Relaxed structures from a DFT study of C2H4 adsorbed on Ir(111) precovered with 3.9 CO per nm²

They can include metastable forms and reference structures, such as a clean host or a free molecule. Learned potentials proposed many of the starting structures, and made any amorphous part.

A slab (C6H4Ir96O4), relaxed in rev-vdW-DF2 with the first 64 atoms held:
110
Lattice="10.9144 0 0 -5.4572 9.4522 0 0 0 27.5" pbc="T T F"
Ir 1.364 0.788 6
Ir 4.093 0.788 6
Ir 6.822 0.788 6
Ir 9.55 0.788 6
Ir 0 3.151 6
Ir 2.729 3.151 6
Ir 5.457 3.151 6
Ir 8.186 3.151 6
Ir -1.364 5.514 6
Ir 1.364 5.514 6
Ir 4.093 5.514 6
Ir 6.822 5.514 6
Ir -2.729 7.877 6
Ir 0 7.877 6
Ir 2.729 7.877 6
Ir 5.457 7.877 6
Ir 0 0 8.228
Ir 2.729 0 8.228
Ir 5.457 0 8.228
Ir 8.186 0 8.228
Ir -1.364 2.363 8.228
Ir 1.364 2.363 8.228
Ir 4.093 2.363 8.228
Ir 6.822 2.363 8.228
Ir -2.729 4.726 8.228
Ir 0 4.726 8.228
Ir 2.729 4.726 8.228
Ir 5.457 4.726 8.228
Ir -4.093 7.089 8.228
Ir -1.364 7.089 8.228
Ir 1.364 7.089 8.228
Ir 4.093 7.089 8.228
Ir 0 1.575 10.456
Ir 2.729 1.575 10.456
Ir 5.457 1.575 10.456
Ir 8.186 1.575 10.456
Ir -1.364 3.938 10.456
Ir 1.364 3.938 10.456
Ir 4.093 3.938 10.456
Ir 6.822 3.938 10.456
Ir -2.729 6.301 10.456
Ir 0 6.301 10.456
Ir 2.729 6.301 10.456
Ir 5.457 6.301 10.456
Ir -4.093 8.665 10.456
Ir -1.364 8.665 10.456
Ir 1.364 8.665 10.456
Ir 4.093 8.665 10.456
Ir 1.364 0.788 12.684
Ir 4.093 0.788 12.684
Ir 6.822 0.788 12.684
Ir 9.55 0.788 12.684
Ir 0 3.151 12.684
Ir 2.729 3.151 12.684
Ir 5.457 3.151 12.684
Ir 8.186 3.151 12.684
Ir -1.364 5.514 12.684
Ir 1.364 5.514 12.684
Ir 4.093 5.514 12.684
Ir 6.822 5.514 12.684
Ir -2.729 7.877 12.684
Ir 0 7.877 12.684
Ir 2.729 7.877 12.684
Ir 5.457 7.877 12.684
Ir -1.353 2.366 14.902
Ir 1.363 2.36 14.898
Ir 4.095 2.372 14.899
Ir 6.818 2.37 14.886
Ir -2.727 4.724 14.901
Ir 0.005 4.716 14.901
Ir 2.75 4.733 14.921
Ir 5.447 4.737 14.934
Ir -1.362 7.096 14.905
Ir 1.376 7.076 14.897
Ir 4.101 7.065 14.93
Ir 6.819 7.08 14.907
Ir -2.717 9.444 14.907
Ir -0.011 9.441 14.901
Ir 2.738 9.439 14.888
Ir -5.452 9.45 14.9
Ir 8.171 1.559 17.048
Ir 1.377 3.934 17.043
Ir 2.719 1.569 17.055
Ir 5.492 1.561 17.051
Ir 6.868 3.906 17.065
Ir -2.692 6.277 17.055
Ir -0.002 6.282 17.052
Ir -4.092 8.686 17.057
Ir 1.384 8.681 17.056
Ir 4.097 8.698 17.058
Ir 0.006 1.58 17.186
Ir -1.344 3.922 17.19
Ir 4.117 3.889 17.291
Ir 2.704 6.329 17.309
Ir 5.511 6.319 17.287
Ir -1.358 8.662 17.301
C 4.096 3.658 19.121
C 2.509 6.426 19.138
C 5.719 6.428 19.118
C -1.343 8.648 19.144
C -0.267 2.107 19.251
C -1.02 3.4 19.251
H 10.092 1.266 19.688
H 0.741 2.172 19.683
H 8.886 3.329 19.681
H -0.468 4.243 19.69
O 4.081 3.506 20.268
O 2.38 6.489 20.287
O 5.853 6.497 20.265
O -1.334 8.637 20.301

A slab (C6H4Ir96O4), relaxed in rev-vdW-DF2 with the first 64 atoms held:
110
Lattice="10.9144 0 0 -5.4572 9.4522 0 0 0 27.5" pbc="T T F"
Ir 1.364 0.788 6
Ir 4.093 0.788 6
Ir 6.822 0.788 6
Ir 9.55 0.788 6
Ir 0 3.151 6
Ir 2.729 3.151 6
Ir 5.457 3.151 6
Ir 8.186 3.151 6
Ir -1.364 5.514 6
Ir 1.364 5.514 6
Ir 4.093 5.514 6
Ir 6.822 5.514 6
Ir -2.729 7.877 6
Ir 0 7.877 6
Ir 2.729 7.877 6
Ir 5.457 7.877 6
Ir 0 0 8.228
Ir 2.729 0 8.228
Ir 5.457 0 8.228
Ir 8.186 0 8.228
Ir -1.364 2.363 8.228
Ir 1.364 2.363 8.228
Ir 4.093 2.363 8.228
Ir 6.822 2.363 8.228
Ir -2.729 4.726 8.228
Ir 0 4.726 8.228
Ir 2.729 4.726 8.228
Ir 5.457 4.726 8.228
Ir -4.093 7.089 8.228
Ir -1.364 7.089 8.228
Ir 1.364 7.089 8.228
Ir 4.093 7.089 8.228
Ir 0 1.575 10.456
Ir 2.729 1.575 10.456
Ir 5.457 1.575 10.456
Ir 8.186 1.575 10.456
Ir -1.364 3.938 10.456
Ir 1.364 3.938 10.456
Ir 4.093 3.938 10.456
Ir 6.822 3.938 10.456
Ir -2.729 6.301 10.456
Ir 0 6.301 10.456
Ir 2.729 6.301 10.456
Ir 5.457 6.301 10.456
Ir -4.093 8.665 10.456
Ir -1.364 8.665 10.456
Ir 1.364 8.665 10.456
Ir 4.093 8.665 10.456
Ir 1.364 0.788 12.684
Ir 4.093 0.788 12.684
Ir 6.822 0.788 12.684
Ir 9.55 0.788 12.684
Ir 0 3.151 12.684
Ir 2.729 3.151 12.684
Ir 5.457 3.151 12.684
Ir 8.186 3.151 12.684
Ir -1.364 5.514 12.684
Ir 1.364 5.514 12.684
Ir 4.093 5.514 12.684
Ir 6.822 5.514 12.684
Ir -2.729 7.877 12.684
Ir 0 7.877 12.684
Ir 2.729 7.877 12.684
Ir 5.457 7.877 12.684
Ir 0.005 0.017 14.906
Ir 2.731 0.008 14.9
Ir 5.467 0.01 14.894
Ir 8.193 0.013 14.91
Ir 9.557 2.35 14.929
Ir 1.366 2.356 14.92
Ir 4.101 2.361 14.908
Ir 6.823 2.356 14.919
Ir 0.002 4.724 14.907
Ir 2.728 4.72 14.882
Ir 5.466 4.736 14.902
Ir 8.193 4.708 14.884
Ir -1.352 7.084 14.902
Ir 1.357 7.087 14.909
Ir 4.107 7.096 14.91
Ir 6.816 7.088 14.909
Ir 4.085 3.961 17.049
Ir -1.357 8.639 17.044
Ir 1.399 3.944 17.058
Ir 6.835 3.946 17.059
Ir -1.375 3.957 17.066
Ir -2.716 6.285 17.062
Ir 2.743 6.291 17.062
Ir 4.099 8.646 17.062
Ir -4.07 8.651 17.061
Ir 1.369 8.654 17.059
Ir 2.78 1.562 17.167
Ir 5.434 1.561 17.156
Ir 0.034 1.566 17.282
Ir 8.177 1.568 17.292
Ir 0.015 6.287 17.317
Ir 5.474 6.294 17.317
C 0.181 1.575 19.12
C 8.056 1.579 19.129
C 3.378 1.562 19.239
C 4.868 1.569 19.237
C 0.019 6.294 19.157
C 5.478 6.29 19.158
H 2.935 0.658 19.679
H 5.321 0.673 19.682
H 2.927 2.467 19.669
H 5.312 2.481 19.659
O 0.285 1.583 20.272
O 7.97 1.59 20.283
O 0.025 6.302 20.314
O 5.482 6.282 20.315

A slab (C6H4Ir96O4), relaxed in rev-vdW-DF2 with the first 64 atoms held:
110
Lattice="10.9144 0 0 -5.4572 9.4522 0 0 0 27.5" pbc="T T F"
Ir 1.364 0.788 6
Ir 4.093 0.788 6
Ir 6.822 0.788 6
Ir 9.55 0.788 6
Ir 0 3.151 6
Ir 2.729 3.151 6
Ir 5.457 3.151 6
Ir 8.186 3.151 6
Ir -1.364 5.514 6
Ir 1.364 5.514 6
Ir 4.093 5.514 6
Ir 6.822 5.514 6
Ir -2.729 7.877 6
Ir 0 7.877 6
Ir 2.729 7.877 6
Ir 5.457 7.877 6
Ir 0 0 8.228
Ir 2.729 0 8.228
Ir 5.457 0 8.228
Ir 8.186 0 8.228
Ir -1.364 2.363 8.228
Ir 1.364 2.363 8.228
Ir 4.093 2.363 8.228
Ir 6.822 2.363 8.228
Ir -2.729 4.726 8.228
Ir 0 4.726 8.228
Ir 2.729 4.726 8.228
Ir 5.457 4.726 8.228
Ir -4.093 7.089 8.228
Ir -1.364 7.089 8.228
Ir 1.364 7.089 8.228
Ir 4.093 7.089 8.228
Ir 0 1.575 10.456
Ir 2.729 1.575 10.456
Ir 5.457 1.575 10.456
Ir 8.186 1.575 10.456
Ir -1.364 3.938 10.456
Ir 1.364 3.938 10.456
Ir 4.093 3.938 10.456
Ir 6.822 3.938 10.456
Ir -2.729 6.301 10.456
Ir 0 6.301 10.456
Ir 2.729 6.301 10.456
Ir 5.457 6.301 10.456
Ir -4.093 8.665 10.456
Ir -1.364 8.665 10.456
Ir 1.364 8.665 10.456
Ir 4.093 8.665 10.456
Ir 1.364 0.788 12.684
Ir 4.093 0.788 12.684
Ir 6.822 0.788 12.684
Ir 9.55 0.788 12.684
Ir 0 3.151 12.684
Ir 2.729 3.151 12.684
Ir 5.457 3.151 12.684
Ir 8.186 3.151 12.684
Ir -1.364 5.514 12.684
Ir 1.364 5.514 12.684
Ir 4.093 5.514 12.684
Ir 6.822 5.514 12.684
Ir -2.729 7.877 12.684
Ir 0 7.877 12.684
Ir 2.729 7.877 12.684
Ir 5.457 7.877 12.684
Ir 5.451 0.003 14.928
Ir -1.359 2.364 14.902
Ir 1.366 2.353 14.904
Ir 4.108 2.358 14.911
Ir 6.815 2.36 14.896
Ir -2.723 4.719 14.9
Ir -0.001 4.715 14.894
Ir 2.739 4.737 14.904
Ir 5.462 4.742 14.905
Ir -1.358 7.095 14.902
Ir 1.372 7.087 14.902
Ir 4.1 7.074 14.928
Ir 6.82 7.085 14.907
Ir -2.711 9.442 14.906
Ir 2.729 9.442 14.889
Ir -5.453 9.451 14.899
Ir 8.192 1.554 17.044
Ir 1.391 3.933 17.042
Ir 2.718 1.583 17.067
Ir 4.099 3.931 17.059
Ir 6.854 3.932 17.053
Ir -2.695 6.27 17.052
Ir 0.002 6.275 17.051
Ir -4.102 8.685 17.058
Ir 1.397 8.663 17.067
Ir 4.097 8.694 17.063
Ir 0.007 1.58 17.188
Ir -1.343 3.924 17.188
Ir 5.475 1.595 17.295
Ir 2.716 6.302 17.31
Ir 5.503 6.297 17.301
Ir -1.376 8.64 17.287
C 5.586 1.738 19.129
C 2.54 6.284 19.143
C 5.688 6.302 19.136
C -1.445 8.47 19.124
C -1.042 3.395 19.25
C -0.275 2.11 19.252
H 10.095 1.264 19.693
H 0.734 2.193 19.679
H 8.861 3.31 19.671
H -0.505 4.242 19.698
O 5.665 1.835 20.28
O 2.422 6.273 20.294
O 5.812 6.309 20.287
O -1.488 8.357 20.275

A slab (C6H4Ir96O4), relaxed in rev-vdW-DF2 with the first 64 atoms held:
110
Lattice="10.9144 0 0 -5.4572 9.4522 0 0 0 27.5" pbc="T T F"
Ir 1.364 0.788 6
Ir 4.093 0.788 6
Ir 6.822 0.788 6
Ir 9.55 0.788 6
Ir 0 3.151 6
Ir 2.729 3.151 6
Ir 5.457 3.151 6
Ir 8.186 3.151 6
Ir -1.364 5.514 6
Ir 1.364 5.514 6
Ir 4.093 5.514 6
Ir 6.822 5.514 6
Ir -2.729 7.877 6
Ir 0 7.877 6
Ir 2.729 7.877 6
Ir 5.457 7.877 6
Ir 0 0 8.228
Ir 2.729 0 8.228
Ir 5.457 0 8.228
Ir 8.186 0 8.228
Ir -1.364 2.363 8.228
Ir 1.364 2.363 8.228
Ir 4.093 2.363 8.228
Ir 6.822 2.363 8.228
Ir -2.729 4.726 8.228
Ir 0 4.726 8.228
Ir 2.729 4.726 8.228
Ir 5.457 4.726 8.228
Ir -4.093 7.089 8.228
Ir -1.364 7.089 8.228
Ir 1.364 7.089 8.228
Ir 4.093 7.089 8.228
Ir 0 1.575 10.456
Ir 2.729 1.575 10.456
Ir 5.457 1.575 10.456
Ir 8.186 1.575 10.456
Ir -1.364 3.938 10.456
Ir 1.364 3.938 10.456
Ir 4.093 3.938 10.456
Ir 6.822 3.938 10.456
Ir -2.729 6.301 10.456
Ir 0 6.301 10.456
Ir 2.729 6.301 10.456
Ir 5.457 6.301 10.456
Ir -4.093 8.665 10.456
Ir -1.364 8.665 10.456
Ir 1.364 8.665 10.456
Ir 4.093 8.665 10.456
Ir 1.364 0.788 12.684
Ir 4.093 0.788 12.684
Ir 6.822 0.788 12.684
Ir 9.55 0.788 12.684
Ir 0 3.151 12.684
Ir 2.729 3.151 12.684
Ir 5.457 3.151 12.684
Ir 8.186 3.151 12.684
Ir -1.364 5.514 12.684
Ir 1.364 5.514 12.684
Ir 4.093 5.514 12.684
Ir 6.822 5.514 12.684
Ir -2.729 7.877 12.684
Ir 0 7.877 12.684
Ir 2.729 7.877 12.684
Ir 5.457 7.877 12.684
Ir 0.009 0.018 14.905
Ir 5.457 0 14.9
Ir 8.185 0.003 14.877
Ir -1.351 2.363 14.914
Ir 1.363 2.355 14.915
Ir 4.107 2.369 14.922
Ir 6.809 2.362 14.908
Ir -2.726 4.734 14.915
Ir 0.004 4.736 14.901
Ir 2.733 4.712 14.897
Ir 5.453 4.704 14.905
Ir -4.08 7.083 14.902
Ir -1.359 7.073 14.93
Ir 1.352 7.08 14.9
Ir 4.102 7.085 14.889
Ir -2.716 9.45 14.886
Ir 1.373 3.922 17.048
Ir 5.449 6.316 17.05
Ir 4.09 8.66 17.049
Ir 2.735 1.549 17.059
Ir 8.207 1.557 17.061
Ir -1.361 3.918 17.054
Ir 6.843 3.925 17.063
Ir 2.763 6.322 17.054
Ir -4.077 8.669 17.057
Ir -1.373 8.677 17.067
Ir 1.405 8.655 17.051
Ir 5.49 1.541 17.308
Ir 0.014 1.562 17.348
Ir 4.095 3.96 17.31
Ir -2.748 6.296 17.306
Ir 0.042 6.295 17.295
C 5.577 1.388 19.14
C 3.983 4.093 19.143
C -2.918 6.299 19.139
C 0.227 6.264 19.128
C 0.057 0.848 19.414
C -0.022 2.266 19.418
H 10.083 0.259 19.657
H 1.004 0.362 19.662
H -0.97 2.751 19.669
H 0.866 2.851 19.671
O 5.634 1.286 20.292
O 3.898 4.174 20.295
O 0.348 6.233 20.28
O -3.029 6.305 20.292

A slab (C4Ir96O4), relaxed in rev-vdW-DF2 with the first 64 atoms held:
104
Lattice="10.9144 0 0 -5.4572 9.4522 0 0 0 27.5" pbc="T T F"
Ir 1.364 0.788 6
Ir 4.093 0.788 6
Ir 6.822 0.788 6
Ir 9.55 0.788 6
Ir 0 3.151 6
Ir 2.729 3.151 6
Ir 5.457 3.151 6
Ir 8.186 3.151 6
Ir -1.364 5.514 6
Ir 1.364 5.514 6
Ir 4.093 5.514 6
Ir 6.822 5.514 6
Ir -2.729 7.877 6
Ir 0 7.877 6
Ir 2.729 7.877 6
Ir 5.457 7.877 6
Ir 0 0 8.228
Ir 2.729 0 8.228
Ir 5.457 0 8.228
Ir 8.186 0 8.228
Ir -1.364 2.363 8.228
Ir 1.364 2.363 8.228
Ir 4.093 2.363 8.228
Ir 6.822 2.363 8.228
Ir -2.729 4.726 8.228
Ir 0 4.726 8.228
Ir 2.729 4.726 8.228
Ir 5.457 4.726 8.228
Ir -4.093 7.089 8.228
Ir -1.364 7.089 8.228
Ir 1.364 7.089 8.228
Ir 4.093 7.089 8.228
Ir 0 1.575 10.456
Ir 2.729 1.575 10.456
Ir 5.457 1.575 10.456
Ir 8.186 1.575 10.456
Ir -1.364 3.938 10.456
Ir 1.364 3.938 10.456
Ir 4.093 3.938 10.456
Ir 6.822 3.938 10.456
Ir -2.729 6.301 10.456
Ir 0 6.301 10.456
Ir 2.729 6.301 10.456
Ir 5.457 6.301 10.456
Ir -4.093 8.665 10.456
Ir -1.364 8.665 10.456
Ir 1.364 8.665 10.456
Ir 4.093 8.665 10.456
Ir 1.364 0.788 12.684
Ir 4.093 0.788 12.684
Ir 6.822 0.788 12.684
Ir 9.55 0.788 12.684
Ir 0 3.151 12.684
Ir 2.729 3.151 12.684
Ir 5.457 3.151 12.684
Ir 8.186 3.151 12.684
Ir -1.364 5.514 12.684
Ir 1.364 5.514 12.684
Ir 4.093 5.514 12.684
Ir 6.822 5.514 12.684
Ir -2.729 7.877 12.684
Ir 0 7.877 12.684
Ir 2.729 7.877 12.684
Ir 5.457 7.877 12.684
Ir -0.001 0.014 14.911
Ir 8.197 0.009 14.915
Ir 1.351 2.36 14.902
Ir 4.1 2.367 14.894
Ir 6.836 2.363 14.903
Ir 9.554 2.35 14.931
Ir -2.719 4.716 14.889
Ir 0.001 4.728 14.91
Ir 2.728 4.725 14.887
Ir 5.466 4.742 14.908
Ir -1.353 7.077 14.907
Ir 1.362 7.082 14.912
Ir 4.106 7.093 14.915
Ir 6.813 7.083 14.911
Ir -2.733 9.441 14.891
Ir 0.014 9.443 14.883
Ir 2.774 1.565 17.064
Ir 5.442 1.564 17.059
Ir 1.4 3.933 17.061
Ir 4.09 3.92 17.065
Ir 6.834 3.935 17.067
Ir -1.374 3.954 17.072
Ir -2.714 6.289 17.065
Ir 2.744 6.283 17.067
Ir 4.098 8.646 17.067
Ir -4.061 8.654 17.065
Ir -1.359 8.675 17.067
Ir 1.359 8.66 17.063
Ir 0.046 1.566 17.297
Ir 8.165 1.565 17.306
Ir 0.013 6.293 17.315
Ir 5.469 6.289 17.312
C 0.231 1.58 19.135
C 7.999 1.567 19.143
C 0.023 6.293 19.158
C 5.475 6.291 19.155
O 0.353 1.591 20.284
O 7.889 1.571 20.294
O 0.029 6.293 20.314
O 5.48 6.292 20.311
